Relaxed point defects in RhSi (P213)

Each is one defect in a periodic cell, named by the atoms that it adds and removes. Nearby atoms may have rearranged, and its site needn't be the most stable one. Unless it was free, the lattice is the bulk crystal's, which may come from another functional.

One Rh vacancy (Rh31Si32), relaxed in r2SCAN:
63
Lattice="9.3645 0 0 0 9.3645 0 0 0 9.3645" pbc="T T T"
Rh 5.145 0.487 0.442
Si 7.454 4.233 0.43
Si 2.768 4.26 0.448
Si 7.418 8.939 0.431
Rh 0.442 5.145 0.487
Rh 5.145 5.135 0.466
Si 2.734 8.982 0.483
Rh 8.924 2.75 1.848
Rh 8.899 7.6 1.795
Si 1.853 1.853 1.853
Si 6.614 1.889 1.904
Rh 4.214 2.794 1.868
Si 1.904 6.614 1.889
Si 6.595 6.6 1.906
Rh 4.231 7.497 1.882
Si 8.982 0.483 2.734
Si 4.26 0.448 2.768
Rh 1.868 4.214 2.794
Rh 6.579 4.202 2.794
Si 4.245 5.106 2.77
Si 8.931 5.104 2.776
Rh 1.848 8.924 2.75
Rh 6.551 8.913 2.813
Rh 2.794 1.868 4.214
Rh 7.497 1.882 4.231
Si 5.106 2.77 4.245
Rh 2.794 6.579 4.202
Rh 7.5 6.569 4.189
Si 0.43 7.454 4.233
Si 0.448 2.768 4.26
Si 5.107 7.459 4.251
Rh 0.487 0.442 5.145
Rh 5.135 0.466 5.145
Si 2.77 4.245 5.106
Si 7.459 4.251 5.107
Rh 0.466 5.145 5.135
Rh 5.145 5.145 5.145
Si 2.776 8.931 5.104
Si 7.464 8.938 5.105
Si 1.889 1.904 6.614
Si 6.6 1.906 6.595
Rh 4.202 2.794 6.579
Rh 8.913 2.813 6.551
Si 1.906 6.595 6.6
Si 6.59 6.59 6.59
Rh 4.189 7.5 6.569
Rh 8.908 7.466 6.556
Si 8.939 0.431 7.418
Si 4.233 0.43 7.454
Rh 1.882 4.231 7.497
Rh 6.569 4.189 7.5
Si 4.251 5.107 7.459
Si 8.938 5.105 7.464
Rh 6.556 8.908 7.466
Rh 1.795 8.899 7.6
Rh 2.75 1.848 8.924
Rh 7.6 1.795 8.899
Si 5.104 2.776 8.931
Rh 2.813 6.551 8.913
Rh 7.466 6.556 8.908
Si 0.431 7.418 8.939
Si 5.105 7.464 8.938
Si 0.483 2.734 8.982

One Si vacancy (Rh32Si31), relaxed in r2SCAN:
63
Lattice="9.3645 0 0 0 9.3645 0 0 0 9.3645" pbc="T T T"
Si 7.453 4.257 0.422
Si 7.446 8.942 0.435
Rh 0.452 0.452 0.452
Rh 5.148 0.46 0.451
Si 2.723 4.157 0.486
Rh 0.451 5.148 0.46
Rh 5.161 5.141 0.472
Si 2.727 8.987 0.486
Rh 8.844 2.828 1.84
Si 6.584 1.914 1.914
Rh 4.275 2.807 1.867
Si 1.914 6.584 1.914
Si 6.577 6.61 1.919
Rh 4.209 7.492 1.875
Rh 8.881 7.504 1.87
Si 4.157 0.486 2.723
Si 8.987 0.486 2.727
Rh 6.556 4.239 2.832
Rh 1.867 4.275 2.807
Si 4.237 5.087 2.761
Si 8.942 5.111 2.768
Rh 1.84 8.844 2.828
Rh 6.527 8.921 2.81
Rh 7.492 1.875 4.209
Si 0.486 2.723 4.157
Si 5.087 2.761 4.237
Rh 2.832 6.556 4.239
Rh 7.486 6.575 4.215
Rh 2.807 1.867 4.275
Si 0.422 7.453 4.257
Si 5.105 7.47 4.253
Rh 0.46 0.451 5.148
Si 2.761 4.237 5.087
Si 7.47 4.253 5.105
Rh 0.472 5.161 5.141
Si 2.768 8.942 5.111
Si 7.453 8.942 5.099
Rh 5.141 0.472 5.161
Rh 5.158 5.158 5.158
Rh 8.921 2.81 6.527
Si 1.914 1.914 6.584
Si 6.61 1.919 6.577
Rh 4.239 2.832 6.556
Si 1.919 6.577 6.61
Si 6.597 6.597 6.597
Rh 4.215 7.486 6.575
Rh 8.901 7.48 6.566
Si 8.942 0.435 7.446
Si 4.257 0.422 7.453
Rh 1.875 4.209 7.492
Rh 6.575 4.215 7.486
Si 4.253 5.105 7.47
Si 8.942 5.099 7.453
Rh 1.87 8.881 7.504
Rh 6.566 8.901 7.48
Rh 2.828 1.84 8.844
Rh 7.504 1.87 8.881
Si 5.111 2.768 8.942
Rh 2.81 6.527 8.921
Rh 7.48 6.566 8.901
Si 0.435 7.446 8.942
Si 5.099 7.453 8.942
Si 0.486 2.727 8.987
